Relaxed structures from a DFT study of one Xe atom on free-standing graphene with a six-atom hole (one ring) whose 6 rim atoms are replaced by O

They can include metastable forms, forms that only their symmetry keeps from distorting, and reference structures, such as a clean host or a free molecule. Many lattices were held, and may come from another functional. Learned potentials proposed many of the starting structures, and made any amorphous part.

A sheet (60 C, 6 O and 1 Xe atoms), relaxed in r2SCAN+rVV10:
67
Lattice="14.7365 0 0 -7.3683 12.7622 0 0 0 14" pbc="T T F"
C 3.646 0.704 5.764
C 6.127 0.708 5.768
C 8.61 0.707 5.768
C 11.091 0.704 5.763
O 2.446 1.412 5.757
C 4.889 1.403 5.767
C 7.368 1.421 5.769
C 9.847 1.403 5.766
O 12.291 1.412 5.756
O 0 2.824 5.756
C 2.432 2.805 5.763
C 4.901 2.83 5.767
C 7.368 2.829 5.768
C 9.836 2.83 5.767
C 12.304 2.806 5.763
C -1.214 3.509 5.763
C 1.213 3.509 5.763
C 3.659 3.533 5.767
C 6.128 3.538 5.768
C 8.609 3.538 5.768
C 11.077 3.533 5.766
C -1.23 4.936 5.766
C 1.23 4.936 5.766
C 3.676 4.952 5.768
C 6.134 4.967 5.768
C 8.602 4.967 5.768
C 11.06 4.952 5.768
C -2.451 5.66 5.768
C 0 5.659 5.767
C 2.451 5.66 5.768
C 4.914 5.671 5.769
C 7.368 5.687 5.768
C 9.822 5.671 5.769
C -2.454 7.092 5.769
C 0 7.076 5.768
C 2.454 7.092 5.769
C 4.917 7.103 5.769
C 7.368 7.103 5.768
C 9.819 7.103 5.769
C -3.692 7.81 5.769
C -1.234 7.796 5.768
C 1.234 7.796 5.768
C 3.692 7.81 5.769
C 6.138 7.827 5.767
C 8.598 7.826 5.767
C -3.709 9.229 5.767
C -1.241 9.225 5.768
C 1.24 9.224 5.768
C 3.709 9.229 5.767
C 6.155 9.253 5.764
C 8.582 9.253 5.765
C -2.467 9.933 5.767
C 0 9.933 5.768
C 2.467 9.933 5.767
O 7.368 9.938 5.758
C -4.936 9.957 5.764
C 4.936 9.957 5.764
C 0 11.341 5.769
O -4.923 11.35 5.758
C -2.479 11.36 5.767
C 2.479 11.359 5.767
O 4.922 11.35 5.757
C -3.723 12.059 5.764
C -1.242 12.055 5.769
C 1.241 12.055 5.768
C 3.723 12.059 5.764
Xe 0 0.003 8.244
